Relaxed structures: Fm-3m HfN(100) on P63/mmc MoS2(0001)

7 cells of HfN(100) on 8 of MoS2(0001), with [011] along [11-20]; the film is strained by −0.5% and −1.6% in the plane and +0.5% along its normal. The learned potential PET-MAD placed the film on the substrate, for up to three pairs of terminations. DFT then relaxed up to 6 Å on each side of the interface, with the rest of the substrate held and the rest of the film rigid, and the same atoms of each slab alone.

The interface (42 Hf, 32 Mo, 42 N and 64 S atoms), relaxed in r2SCAN+rVV10:
180
Lattice="3.1748 0 0 0 21.9954 0 0 0 50.4" pbc="T T F"
S 1.586 0.918 7.294
S 3.174 3.667 7.294
S 1.586 6.417 7.294
S 3.174 9.166 7.294
S 1.586 11.916 7.294
S 3.174 14.665 7.294
S 1.586 17.414 7.294
S 3.173 20.164 7.294
Mo 3.173 1.833 8.849
Mo 1.585 4.583 8.849
Mo 3.173 7.332 8.849
Mo 1.585 10.082 8.849
Mo 3.173 12.831 8.849
Mo 1.585 15.58 8.849
Mo 3.173 18.33 8.849
Mo 1.585 21.079 8.849
S 1.585 0.918 10.405
S 3.173 3.668 10.405
S 1.585 6.417 10.405
S 3.173 9.167 10.405
S 1.585 11.916 10.405
S 3.173 14.665 10.405
S 1.585 17.415 10.405
S 3.173 20.164 10.405
S 0 1.833 13.455
S 1.587 4.582 13.455
S 0 7.332 13.455
S 1.587 10.081 13.455
S 0 12.831 13.455
S 1.587 15.58 13.455
S 0 18.329 13.455
S 1.587 21.079 13.455
Mo 1.587 0.916 15.01
Mo 0 3.666 15.01
Mo 1.587 6.415 15.01
Mo 0 9.165 15.01
Mo 1.587 11.914 15.01
Mo 0 14.664 15.01
Mo 1.587 17.413 15.01
Mo 0 20.163 15.01
S 0 1.833 16.566
S 1.587 4.582 16.566
S 0 7.332 16.566
S 1.587 10.081 16.566
S 0 12.831 16.566
S 1.587 15.58 16.566
S 0 18.329 16.566
S 1.587 21.079 16.566
S 1.587 0.916 19.656
S 0 3.666 19.656
S 1.587 6.415 19.656
S 0 9.165 19.656
S 1.587 11.914 19.656
S 0 14.664 19.656
S 1.587 17.413 19.656
S 0 20.163 19.656
Mo 0 1.833 21.212
Mo 1.587 4.582 21.212
Mo 0 7.332 21.212
Mo 1.587 10.081 21.212
Mo 0 12.831 21.212
Mo 1.587 15.58 21.212
Mo 0 18.329 21.212
Mo 1.587 21.079 21.212
S 1.587 0.916 22.767
S 0 3.666 22.767
S 1.587 6.415 22.767
S 0 9.165 22.767
S 1.587 11.914 22.767
S 0 14.664 22.767
S 1.587 17.413 22.767
S 0 20.163 22.767
S 1.573 4.579 25.646
S 0.014 1.803 25.739
S 0.022 7.365 25.723
S 1.573 10.079 25.836
S 1.549 21.069 25.87
S 0.047 12.84 26.009
S 1.557 15.587 25.972
S 0.037 18.351 25.996
Mo 3.158 3.688 27.218
Mo 1.611 6.376 27.23
Mo 1.598 0.963 27.347
Mo 3.153 9.118 27.374
Mo 1.636 11.783 27.5
Mo 1.626 17.397 27.545
Mo 3.129 20.278 27.479
Mo 3.133 14.722 27.551
S 1.549 4.567 28.79
S 0.049 7.193 28.843
S 0.046 1.971 28.882
S 1.531 9.906 29.03
S 1.506 21.257 29.04
S 0.081 12.762 29.059
S 1.517 15.603 29.139
S 0.073 18.445 29.074
Hf 0.782 3.011 31.687
N 2.39 4.6 31.732
Hf 0.779 6.188 31.694
N 2.374 7.768 31.744
Hf 0.823 9.345 31.699
Hf 0.769 12.479 31.72
Hf 0.77 18.718 31.728
Hf 0.823 21.85 31.706
N 2.373 1.431 31.754
N 2.391 10.918 31.777
N 2.382 14.039 31.795
Hf 0.822 15.598 31.75
N 2.38 17.159 31.8
N 2.393 20.28 31.781
N 0.793 3.025 33.84
N 0.793 6.176 33.838
N 0.796 9.321 33.868
N 0.795 12.46 33.895
N 0.795 15.597 33.919
N 0.795 18.735 33.901
N 0.796 21.875 33.875
Hf 2.38 1.45 34.011
Hf 2.382 4.6 33.999
Hf 2.38 7.752 34.011
Hf 2.384 10.89 34.028
Hf 2.382 14.027 34.044
Hf 2.381 17.165 34.046
Hf 2.385 20.304 34.031
Hf 0.795 3.03 36.172
Hf 0.794 6.169 36.169
Hf 0.795 9.31 36.186
Hf 0.795 12.454 36.201
Hf 0.795 15.597 36.209
Hf 0.795 18.742 36.203
Hf 0.795 21.885 36.189
N 2.383 1.46 36.299
N 2.381 4.6 36.295
N 2.383 7.739 36.299
N 2.382 10.882 36.305
N 2.383 14.024 36.312
N 2.382 17.17 36.313
N 2.382 20.314 36.307
Hf 2.383 1.458 38.503
N 0.795 3.029 38.503
Hf 2.383 4.6 38.503
N 0.795 6.171 38.503
Hf 2.383 7.742 38.503
N 0.795 9.313 38.503
Hf 2.383 10.884 38.503
N 0.795 12.455 38.503
Hf 2.383 14.027 38.503
N 0.795 15.598 38.503
Hf 2.383 17.169 38.503
N 0.795 18.74 38.503
Hf 2.383 20.311 38.503
N 0.795 21.882 38.503
N 2.386 1.457 40.777
Hf 0.796 3.027 40.761
N 2.386 4.599 40.777
Hf 0.796 6.17 40.761
N 2.386 7.741 40.777
Hf 0.796 9.312 40.761
N 2.386 10.883 40.777
Hf 0.796 12.454 40.761
N 2.386 14.026 40.777
Hf 0.796 15.596 40.761
N 2.386 17.168 40.777
Hf 0.796 18.738 40.761
N 2.386 20.31 40.777
Hf 0.796 21.881 40.761
Hf 2.387 1.458 42.927
Hf 2.387 4.6 42.927
Hf 2.387 7.742 42.927
Hf 2.387 10.884 42.927
Hf 2.387 14.026 42.927
Hf 2.387 17.169 42.927
Hf 2.387 20.311 42.927
N 0.801 3.029 43.14
N 0.801 6.171 43.14
N 0.801 9.313 43.14
N 0.801 12.455 43.14
N 0.801 15.598 43.14
N 0.801 18.74 43.14
N 0.801 21.882 43.14

The strained slab of Fm-3m HfN(100) alone (42 Hf and 42 N atoms), relaxed in r2SCAN+rVV10:
84
Lattice="3.1748 0 0 0 21.9954 0 0 0 25.6" pbc="T T F"
N 2.377 1.464 7.066
N 2.377 4.606 7.066
N 2.377 7.749 7.066
N 2.377 10.891 7.066
N 2.377 14.033 7.066
N 2.377 17.175 7.066
N 2.377 20.317 7.066
Hf 0.79 3.035 7.26
Hf 0.79 6.178 7.26
Hf 0.79 9.32 7.26
Hf 0.79 12.462 7.26
Hf 0.79 15.604 7.26
Hf 0.79 18.746 7.26
Hf 0.79 21.889 7.26
N 0.79 3.035 9.368
N 0.79 6.178 9.368
N 0.79 9.32 9.368
N 0.79 12.462 9.368
N 0.79 15.604 9.368
N 0.79 18.747 9.368
N 0.79 21.889 9.367
Hf 2.377 1.464 9.45
Hf 2.377 4.607 9.45
Hf 2.377 7.749 9.45
Hf 2.377 10.891 9.45
Hf 2.377 14.033 9.45
Hf 2.377 17.175 9.45
Hf 2.377 20.318 9.45
Hf 0.79 3.036 11.611
Hf 0.79 6.178 11.611
Hf 0.79 9.32 11.611
Hf 0.79 12.463 11.611
Hf 0.79 15.605 11.611
Hf 0.79 18.747 11.611
Hf 0.79 21.889 11.611
N 2.377 1.465 11.722
N 2.377 4.607 11.722
N 2.377 7.749 11.722
N 2.377 10.892 11.722
N 2.377 14.034 11.722
N 2.377 17.176 11.722
N 2.377 20.318 11.722
Hf 2.377 1.465 13.928
N 0.79 3.036 13.928
Hf 2.377 4.607 13.928
N 0.79 6.178 13.928
Hf 2.377 7.749 13.928
N 0.79 9.32 13.928
Hf 2.377 10.892 13.928
N 0.79 12.463 13.928
Hf 2.377 14.034 13.928
N 0.79 15.605 13.928
Hf 2.377 17.176 13.928
N 0.79 18.747 13.928
Hf 2.377 20.318 13.928
N 0.79 21.889 13.928
N 2.381 1.464 16.202
Hf 0.791 3.034 16.186
N 2.381 4.606 16.202
Hf 0.791 6.177 16.186
N 2.381 7.748 16.202
Hf 0.791 9.319 16.186
N 2.381 10.891 16.202
Hf 0.791 12.461 16.186
N 2.381 14.033 16.202
Hf 0.791 15.603 16.186
N 2.381 17.175 16.202
Hf 0.791 18.745 16.186
N 2.381 20.317 16.202
Hf 0.791 21.888 16.186
Hf 2.382 1.465 18.352
Hf 2.382 4.607 18.352
Hf 2.382 7.749 18.352
Hf 2.382 10.891 18.352
Hf 2.382 14.033 18.352
Hf 2.382 17.176 18.352
Hf 2.382 20.318 18.352
N 0.796 3.036 18.565
N 0.796 6.178 18.565
N 0.796 9.32 18.565
N 0.796 12.462 18.565
N 0.796 15.605 18.565
N 0.796 18.747 18.565
N 0.796 21.889 18.565
